Relaxed structures: amorphous Ti68Ni32

A learned potential made each cell by melting and quenching, and DFT then relaxed it at 0 K.

A cell of the glass, with its volume free (32 Ni and 68 Ti atoms), relaxed in r2SCAN:
100
Lattice="11.409 0 0 0 11.409 0 0 0 11.409" pbc="T T T"
Ti 7.099 4.443 0.333
Ni 10.765 7.037 0.342
Ti 0.091 2.566 0.516
Ti 5.166 7.65 0.713
Ti 3.1 2.174 0.759
Ti 3.428 4.911 0.792
Ni 0.549 0.31 0.984
Ti 6.015 1.354 0.979
Ti 9.828 4.751 1.066
Ni 5.329 10.452 1.123
Ti 9.751 10.728 1.12
Ti 2.911 10.922 1.238
Ti 8.01 6.851 1.326
Ti 8.778 2.147 1.618
Ni 2.75 8.611 1.739
Ni 5.251 3.34 1.946
Ni 5.661 5.629 1.872
Ti 7.349 9.305 1.874
Ni 9.995 8.528 2.1
Ni 1.379 4.224 2.195
Ti 0.864 7.07 2.161
Ni 10.4 0.906 2.874
Ni 4.285 0.958 2.853
Ti 1.458 1.441 2.933
Ti 0.597 10.005 2.873
Ti 7.916 4.416 2.996
Ti 3.57 6.52 3.042
Ni 10.244 6.116 3.102
Ti 7.099 0.037 3.25
Ti 10.655 3.54 3.341
Ti 4.616 9.383 3.325
Ni 6.187 7.447 3.355
Ti 3.435 3.539 3.507
Ti 8.561 7.53 4.044
Ni 2.665 10.754 3.961
Ti 6.085 2.43 4.051
Ti 9.425 10.345 4.154
Ti 5.8 5.293 4.447
Ni 11.061 8.251 4.394
Ti 2.159 8.099 4.515
Ti 1.024 5.611 4.615
Ti 8.674 2.191 4.717
Ni 1.358 3.243 4.673
Ni 8.996 5.141 5.049
Ti 6.799 9.38 5.124
Ti 5.091 0.163 5.241
Ti 11.063 1.255 5.183
Ni 3.382 5.378 5.303
Ti 2.632 1.235 5.533
Ni 4.578 3.25 5.735
Ti 4.816 7.601 5.777
Ti 0.58 10.366 5.8
Ti 10.605 3.761 6.177
Ti 10.378 6.706 6.172
Ti 3.172 9.732 6.217
Ti 7.409 3.983 6.315
Ti 7.687 11.392 6.261
Ti 7.341 6.721 6.62
Ti 9.191 9.009 6.577
Ni 6.531 1.875 6.797
Ti 2.171 3.733 6.949
Ni 0.653 8.298 6.899
Ni 9.955 11.341 7.035
Ti 2.561 6.848 7.132
Ti 4.959 5.123 7.434
Ni 0.542 5.468 7.639
Ti 9.112 2.165 7.75
Ni 6.843 8.821 7.746
Ni 2.832 0.188 7.847
Ti 0.646 1.198 7.769
Ti 4.446 2.008 7.86
Ti 5.109 10.386 7.894
Ti 9.325 5.152 8.238
Ni 9.001 7.675 8.543
Ti 10.982 9.922 8.734
Ti 4.603 7.61 8.813
Ti 11.343 3.421 8.947
Ti 2.285 9.219 8.942
Ni 8.43 10.298 8.857
Ti 6.883 0.71 9.027
Ti 7.113 3.777 9.002
Ti 2.846 5.248 9.284
Ti 11.383 7.206 9.259
Ti 2.357 2.62 9.63
Ti 7.033 6.731 9.597
Ti 9.951 0.836 10.036
Ti 1.461 0.214 10.216
Ti 4.392 0.471 10.252
Ti 6.28 9.501 10.306
Ti 4.974 3.177 10.361
Ni 9.511 3.435 10.466
Ni 5.059 5.657 10.46
Ni 9.074 5.922 10.463
Ni 7.641 2.098 10.71
Ti 9.139 8.715 10.73
Ni 3.719 9.435 10.821
Ti 2.471 7.231 11.048
Ti 0.747 5.089 11.065
Ti 0.595 9.22 11.328
Ni 7.733 11.143 11.377

A cell of the glass, with its volume free (32 Ni and 68 Ti atoms), relaxed in r2SCAN:
100
Lattice="11.4081 0 0 0 11.4081 0 0 0 11.4081" pbc="T T T"
Ti 3.48 6.07 0.007
Ni 2.041 4.132 0.176
Ni 7.876 7.044 0.23
Ti 5.964 1.422 0.352
Ti 1.264 8.105 0.433
Ti 10.421 9.796 0.352
Ti 3.281 1.152 0.589
Ni 10.101 0.987 1.1
Ni 4.573 3.718 1.054
Ti 9.038 5.169 1.192
Ni 6.278 5.318 1.422
Ni 8.265 9.133 1.516
Ti 5.78 7.737 1.688
Ni 2.551 10.13 1.728
Ti 11.088 3.147 1.817
Ti 5.241 10.617 1.838
Ti 0.935 5.844 1.873
Ti 0.934 0.506 2.009
Ti 8.275 2.653 1.973
Ni 3.188 7.64 2.129
Ti 2.44 3.087 2.246
Ti 7.763 0.043 2.345
Ti 10.025 7.534 2.327
Ti 5.432 2.288 2.839
Ti 4.045 5.461 2.756
Ni 7.768 6.76 2.789
Ti 10.119 10.422 2.978
Ti 0.963 8.768 3.138
Ti 3.273 0.692 3.543
Ni 9.971 1.504 3.572
Ti 6.925 4.67 3.708
Ti 9.931 4.553 3.763
Ti 3.856 9.26 3.82
Ni 1.253 4.718 3.878
Ti 7.509 9.122 3.871
Ni 7.588 2.143 4.323
Ti 0.716 2.382 4.403
Ti 5.594 7.171 4.41
Ni 11.3 6.836 4.498
Ti 5.961 11.321 4.535
Ti 3.335 3.414 4.675
Ti 2.432 6.703 4.693
Ti 0.798 10.959 4.696
Ni 9.994 8.897 4.866
Ti 8.738 6.684 5.06
Ti 8.819 11.354 5.198
Ni 5.268 2.174 5.366
Ti 4.764 5.237 5.688
Ti 9.478 2.73 5.849
Ni 2.908 10.072 5.752
Ni 5.42 9.232 5.936
Ti 0.045 4.952 6.127
Ti 0.753 8.683 6.148
Ti 2.608 0.953 6.244
Ni 10.978 1.024 6.177
Ti 7.005 3.76 6.476
Ni 2.535 4.913 6.573
Ni 7.178 1.209 6.696
Ti 3.796 7.774 6.681
Ti 7.586 9.528 6.799
Ni 1.341 2.788 6.899
Ni 9.154 5.025 6.925
Ni 10.237 10.072 6.982
Ti 6.698 6.775 7.17
Ti 5.057 11.359 7.165
Ti 4.19 3.004 7.428
Ti 9.849 7.521 7.464
Ti 1.468 6.729 7.798
Ti 0.513 0.086 8.117
Ti 9.124 0.71 8.071
Ti 2.797 9.939 8.226
Ti 10.798 2.967 8.443
Ni 8.352 3.062 8.373
Ni 6.145 4.482 8.596
Ni 10.922 5.603 8.622
Ti 4.102 5.738 8.551
Ti 5.345 8.796 8.737
Ni 6.981 11.002 8.865
Ti 2.796 1.318 8.99
Ti 6.373 1.956 8.988
Ti 1.846 4.028 8.958
Ti 8.478 5.394 9.235
Ni 7.726 7.818 9.183
Ti 0.394 8.825 9.23
Ti 9.155 9.615 9.255
Ni 3.046 7.822 9.513
Ti 4.752 11.176 9.976
Ni 10.609 0.366 10.157
Ti 4.243 3.34 10.231
Ni 1.297 6.256 10.28
Ti 5.916 6.572 10.393
Ti 10.11 7.274 10.65
Ti 1.685 10.767 10.71
Ni 9.399 2.786 10.833
Ti 11.018 4.565 10.786
Ti 8.304 0.516 10.916
Ti 0.811 2.058 10.917
Ti 7.011 3.814 11.049
Ti 6.776 9.458 11.087
Ti 4.009 8.964 11.371

A cell of the glass, with its volume free (32 Ni and 68 Ti atoms), relaxed in r2SCAN:
100
Lattice="11.4147 0 0 0 11.4147 0 0 0 11.4147" pbc="T T T"
Ti 10.336 0.894 0.136
Ti 3.293 4.514 0.055
Ni 3.695 2.166 0.191
Ni 1.294 3.23 0.154
Ti 7.743 8.654 0.245
Ti 1.74 0.778 0.288
Ti 6.97 6.115 0.527
Ti 9.203 3.723 0.754
Ti 2.799 7.326 0.843
Ni 5.261 8.054 0.752
Ti 6.105 3.451 0.892
Ti 7.71 1.047 1.024
Ti 3.418 10.077 1.228
Ti 0.193 7.794 1.286
Ti 5.029 0.953 1.855
Ti 0.625 10.461 1.937
Ti 9.476 6.243 2.062
Ti 0.161 2.52 2.176
Ti 1.129 5.295 2.23
Ti 4.729 5.608 2.247
Ti 6.542 10.014 2.23
Ti 9.4 9.189 2.256
Ni 2.726 0.678 2.62
Ti 3.092 3.183 2.554
Ni 6.965 7.453 2.652
Ti 9.86 0.364 3.066
Ni 10.295 4.341 3.135
Ni 1.891 8.206 3.096
Ti 4.435 8.205 3.08
Ni 5.789 2.909 3.188
Ti 7.237 5.001 3.307
Ti 8.443 2.564 3.364
Ni 6.752 0.721 3.664
Ni 4.651 10.653 3.727
Ti 11.34 6.827 4.114
Ti 10.999 9.608 4.348
Ti 1.085 1.18 4.392
Ni 4.223 4.23 4.43
Ti 2.825 6.211 4.427
Ti 2.352 10.264 4.358
Ti 1.131 4.018 4.623
Ni 6.221 8.892 4.564
Ti 8.313 10.15 4.56
Ti 8.503 7.31 4.656
Ti 4.075 1.524 4.79
Ni 10.439 2.409 4.841
Ti 5.52 6.416 5.12
Ti 9.783 4.746 5.45
Ni 8.393 1.048 5.499
Ti 6.665 2.78 5.564
Ni 1.495 8.029 5.606
Ti 3.909 8.65 5.779
Ti 5.991 11.109 5.885
Ni 7.507 5.179 6
Ti 10.656 0.273 6.286
Ni 1.14 10.266 6.547
Ni 2.27 1.088 6.572
Ni 5.233 4.368 6.635
Ti 3.002 3.597 6.661
Ti 0.716 5.982 6.701
Ti 10.381 8.283 6.685
Ti 6.903 8.335 6.808
Ti 0.542 2.672 7.198
Ti 9.157 2.689 7.295
Ti 3.573 6.217 7.321
Ti 8.549 10.424 7.253
Ni 9.076 6.366 7.408
Ti 4.985 1.638 7.592
Ti 3.38 10.757 7.703
Ni 7.343 1.049 7.904
Ni 4.702 8.263 7.94
Ni 7.014 3.538 8.02
Ti 1.733 8.432 8.036
Ti 6.475 5.982 8.133
Ni 10.721 4.67 8.171
Ni 10.734 9.752 8.547
Ti 6.027 10.404 8.602
Ni 9.905 0.839 8.735
Ti 0.809 0.167 8.86
Ti 1.847 4.783 8.994
Ti 8.517 8.217 9.018
Ti 4.606 3.944 9.087
Ti 2.594 2.205 9.282
Ti 11.067 7.192 9.281
Ti 8.94 5.185 9.639
Ti 11.039 2.827 9.804
Ni 6.291 8.143 9.806
Ti 8.176 2.411 10.016
Ti 4.529 6.388 10.142
Ni 1.998 6.963 10.071
Ti 3.94 9.033 10.097
Ti 8.18 10.992 10.087
Ni 3.654 11.412 10.125
Ni 6.733 4.449 10.268
Ti 5.67 1.354 10.389
Ti 1.446 9.516 10.736
Ti 10.277 9.648 10.942
Ti 0.156 5.329 11.228
Ni 9.55 7.043 11.229
Ni 5.813 10.41 11.305

A cell of the glass, with its volume free (32 Ni and 68 Ti atoms), relaxed in r2SCAN:
100
Lattice="11.4193 0 0 0 11.4193 0 0 0 11.4193" pbc="T T T"
Ti 5.202 4.222 0.283
Ti 3.262 6.358 0.35
Ni 9.628 9.839 0.692
Ti 2.433 3.61 0.786
Ti 0.372 6.79 1.036
Ti 8.642 6.798 1.004
Ni 11.328 4.571 1.078
Ti 3.91 9.197 1.226
Ti 2.404 0.418 1.347
Ti 9.236 3.413 1.38
Ti 5.815 6.965 1.373
Ni 8.107 0.175 1.631
Ni 0.62 2.179 1.578
Ti 7.262 9.351 1.589
Ti 1.142 9.376 1.652
Ti 5.256 0.105 1.995
Ti 10.761 0.199 2.039
Ni 4.7 2.516 1.972
Ti 6.937 4.899 2.531
Ti 10.084 8.504 2.605
Ti 6.979 2.087 2.693
Ti 4.169 5.023 2.707
Ti 1.444 4.97 3.062
Ti 2.861 7.426 3.216
Ti 9.938 5.791 3.266
Ti 2.767 2.395 3.351
Ni 9.25 1.461 3.465
Ti 10.964 3.089 3.532
Ti 3.023 10.352 3.575
Ni 0.61 7.546 3.694
Ti 7.86 7.64 3.746
Ti 5.3 8.589 3.668
Ni 6.711 10.635 3.72
Ni 0.089 9.926 3.904
Ti 8.307 3.763 4.325
Ti 9.044 10.534 4.298
Ni 4.918 0.85 4.386
Ti 0.808 0.703 4.451
Ti 5.431 3.298 4.727
Ni 3.066 4.585 4.848
Ti 5.582 6.047 4.959
Ti 7.361 1.169 5.352
Ti 0.256 6.076 5.578
Ni 3.966 8.758 5.61
Ni 3.151 2.125 5.723
Ti 1.428 8.941 5.681
Ni 10.04 4.332 5.759
Ti 10.074 8.337 5.759
Ti 9.969 1.662 5.892
Ti 1.041 3.339 5.885
Ti 5.844 10.344 6.015
Ti 2.95 6.64 6.075
Ni 7.565 8.51 6.129
Ti 8.226 6.049 6.196
Ti 3.056 11.172 6.162
Ni 11.135 10.672 6.316
Ni 1.063 1.152 6.919
Ti 7.53 3.381 6.935
Ti 5.274 1.656 6.951
Ti 3.769 4.081 7.147
Ti 8.688 10.62 7.154
Ni 5.829 5.292 7.351
Ti 5.568 7.666 7.373
Ni 1.541 5.166 7.601
Ni 10.239 6.123 7.818
Ni 2.999 8.453 7.88
Ni 8.525 1.544 8.026
Ti 0.614 7.615 7.961
Ti 10.358 3.769 8.064
Ti 3.094 1.352 8.427
Ti 8.6 7.851 8.427
Ti 1.414 10.476 8.405
Ni 10.561 9.66 8.509
Ti 4.3 10.29 8.499
Ni 1.158 2.936 8.562
Ni 8.07 5.078 8.587
Ni 6.739 9.438 8.589
Ti 10.715 0.973 8.692
Ti 6.54 0.547 8.836
Ti 3.646 6.291 8.973
Ti 5.973 3.359 9.21
Ti 3.156 3.732 9.765
Ti 6.444 6.19 9.882
Ni 8.828 2.98 9.952
Ti 1.002 5.53 9.951
Ti 8.713 10.616 10.029
Ti 4.95 8.231 10.276
Ti 9.732 5.399 10.398
Ti 2.013 8.335 10.386
Ni 1.837 1.386 10.465
Ti 10.574 8.246 10.492
Ti 11.311 2.91 10.691
Ni 7.693 8.344 10.748
Ni 3.094 10.601 10.721
Ti 4.489 1.528 10.919
Ti 0.308 10.936 10.922
Ti 5.971 10.568 10.955
Ni 7.553 4.537 11.325
Ni 9.737 1.047 11.351
Ti 7.193 1.727 11.355

A cell of the glass, with its volume free (32 Ni and 68 Ti atoms), relaxed in r2SCAN:
100
Lattice="11.4151 0 0 0 11.4151 0 0 0 11.4151" pbc="T T T"
Ti 8.601 3.652 0.163
Ti 1.473 6.482 0.285
Ti 3.276 11.261 0.251
Ti 7.721 1.109 0.382
Ti 1.856 2.368 0.515
Ti 6.019 5.984 1.024
Ti 4.959 9.097 1.064
Ti 10.511 5.541 1.398
Ti 8.939 7.974 1.408
Ni 5.454 0.428 1.487
Ni 11.046 3.168 1.547
Ti 3.865 4.383 1.615
Ni 0.004 7.994 1.55
Ti 9.927 10.839 1.716
Ni 1.502 4.665 1.8
Ni 0.749 0.586 1.908
Ti 7.223 10.211 1.966
Ti 1.774 9.775 2.075
Ti 6.369 3.091 2.153
Ti 3.516 7.163 2.319
Ni 6.622 7.685 2.497
Ti 9.147 2.369 2.584
Ti 3.542 1.676 2.669
Ti 8.205 5.107 2.853
Ni 3.968 10.501 2.86
Ni 1.266 2.5 3.26
Ni 10.002 6.902 3.444
Ti 10.957 9.439 3.591
Ti 5.473 5.53 3.743
Ti 1.119 6.927 3.705
Ni 8.52 9.172 3.785
Ti 5.862 0.706 3.885
Ti 11.112 4.461 3.949
Ni 1.883 0.096 4.045
Ti 5.219 8.81 4.041
Ni 4.905 3.205 4.116
Ti 2.569 4.461 4.122
Ti 8.359 0.301 4.207
Ti 10.97 0.774 4.253
Ni 2.585 8.984 4.322
Ti 7.644 7.244 4.738
Ti 7.304 3.142 4.755
Ni 2.992 2.11 5.086
Ni 9.626 2.929 5.075
Ti 3.554 6.856 5.289
Ti 3.987 11.029 5.37
Ti 10.549 7.652 5.707
Ti 0.724 2.61 5.842
Ti 9.142 5.254 5.89
Ti 1.043 10.043 5.889
Ti 9.538 10.102 5.91
Ni 4.026 4.451 6.105
Ti 6.635 9.883 6.108
Ti 1.096 5.499 6.24
Ni 7.142 0.8 6.419
Ti 5.19 2.194 6.437
Ni 5.689 7.581 6.499
Ti 6.335 5.302 6.661
Ni 1.54 7.839 6.736
Ti 9.45 1.406 6.933
Ti 2.57 0.925 7.095
Ni 0.017 0.194 7.168
Ni 7.847 3.248 7.159
Ti 3.669 9.008 7.201
Ti 8.259 7.544 7.356
Ti 2.449 3.621 7.719
Ti 10.714 3.909 7.768
Ni 10.645 6.413 7.816
Ti 3.777 6.216 8.057
Ti 5.125 11.29 8.072
Ti 10.588 9.079 8.264
Ti 7.964 10.824 8.452
Ti 5.069 3.78 8.685
Ti 6.166 8.744 8.818
Ti 8.409 4.845 8.895
Ti 1.752 10.452 8.909
Ti 0.68 1.774 8.991
Ni 1.16 5.359 8.965
Ti 7.022 1.97 9.147
Ti 1.476 7.646 9.117
Ni 10.328 11.283 9.342
Ni 9.391 2.363 9.361
Ti 6.294 6.202 9.439
Ti 3.379 1.543 9.499
Ni 8.511 7.906 9.707
Ni 3.914 9.561 9.708
Ti 3.159 4.568 10.339
Ti 10.418 6.637 10.253
Ti 0.031 4.081 10.582
Ti 4.07 7.303 10.649
Ti 5.943 10.95 10.571
Ni 6.354 4.114 10.832
Ti 11.241 9.255 10.93
Ti 8.543 10.042 10.879
Ni 1.008 11.41 10.957
Ti 10.457 1.384 11.302
Ni 6.742 8.124 11.305
Ti 4.855 2.298 11.393
Ni 8.248 6 11.378
Ni 2.286 8.858 11.361

A cell of the glass, with its volume free (32 Ni and 68 Ti atoms), relaxed in r2SCAN:
100
Lattice="11.4194 0 0 0 11.4194 0 0 0 11.4194" pbc="T T T"
Ti 4.739 8.167 0.208
Ti 0.455 8.281 0.198
Ti 5.696 10.671 0.235
Ti 0.125 11.033 0.345
Ti 2.785 9.876 0.382
Ti 1.649 3.769 0.706
Ti 8.468 11.354 0.77
Ti 7.665 8.411 0.867
Ti 10.472 1.83 1.042
Ni 5.931 4.04 1.298
Ni 8.23 2.822 1.364
Ni 9.867 9.123 1.392
Ti 10.151 6.605 1.662
Ni 10.693 4.22 1.822
Ti 7.953 5.344 1.831
Ni 2.509 7.769 1.842
Ti 3.882 2.785 2.034
Ni 4.186 0.188 2.056
Ti 1.738 1.108 2.137
Ni 1.019 5.987 2.143
Ti 3.691 5.478 2.307
Ni 6.011 9.792 2.349
Ni 1.55 10.041 2.502
Ti 6.383 1.23 2.584
Ti 5.974 7.079 2.813
Ti 10.801 11.226 3.023
Ni 8.703 1.093 3.211
Ni 8.721 7.644 3.248
Ti 0.018 8.39 3.202
Ti 3.872 8.957 3.238
Ti 8.266 9.978 3.311
Ni 11.042 2.257 3.397
Ti 1.523 3.949 3.568
Ti 8.961 3.507 3.686
Ti 6.059 4.169 3.68
Ni 2.955 11.089 4.108
Ti 10.718 5.773 4.336
Ti 4.085 1.849 4.417
Ti 2.212 6.86 4.428
Ti 5.449 10.824 4.523
Ni 6.595 8.576 4.578
Ti 7.817 6.056 4.775
Ti 1.216 1.435 4.967
Ti 6.808 1.855 5.242
Ti 3.635 4.356 5.206
Ti 1.245 9.804 5.272
Ni 10.399 10.567 5.303
Ni 7.805 11.027 5.426
Ni 11.105 3.566 5.483
Ti 4.954 6.517 5.524
Ti 9.561 8.338 5.515
Ti 9.702 1.37 5.553
Ni 0.402 7.578 6.049
Ni 8.609 3.618 6.068
Ti 4.025 8.832 6.225
Ti 3.202 0.036 6.502
Ti 6.303 4.368 6.599
Ti 1.138 5.217 6.59
Ti 9.641 5.762 6.884
Ti 6.822 8.206 6.891
Ti 4.785 2.151 7.198
Ti 5.989 10.999 7.197
Ti 2.076 2.733 7.255
Ni 2.678 6.954 7.339
Ti 0.402 0.34 7.352
Ni 2.036 9.336 7.533
Ti 8.794 10.439 7.487
Ni 10.945 9.464 7.569
Ti 7.762 1.769 7.797
Ti 10.727 3.075 7.838
Ti 3.883 4.771 7.885
Ni 9.074 7.835 8.074
Ti 7.252 5.985 8.512
Ti 0.414 7.446 8.647
Ni 8.562 3.977 8.652
Ni 2.783 0.499 8.772
Ti 4.716 7.088 8.828
Ni 10.656 5.362 8.944
Ti 4.268 9.929 9.232
Ni 5.213 0.919 9.31
Ti 6.052 3.55 9.254
Ni 3.457 2.758 9.443
Ti 1.471 4.557 9.354
Ti 10.043 0.581 9.51
Ti 1.087 10.217 9.548
Ni 2.607 8.181 9.626
Ti 6.874 8.468 9.673
Ti 7.363 11.165 9.657
Ti 0.899 1.797 9.993
Ti 9.747 9.314 10.064
Ni 8.445 2.096 10.333
Ti 9.113 6.648 10.496
Ti 10.077 3.925 10.813
Ni 7.655 4.336 10.911
Ti 4.143 4.384 11.01
Ti 3.401 1.08 11.188
Ni 0.164 5.807 11.213
Ti 6.255 6.233 11.204
Ti 2.558 6.458 11.219
Ti 6.308 1.926 11.367
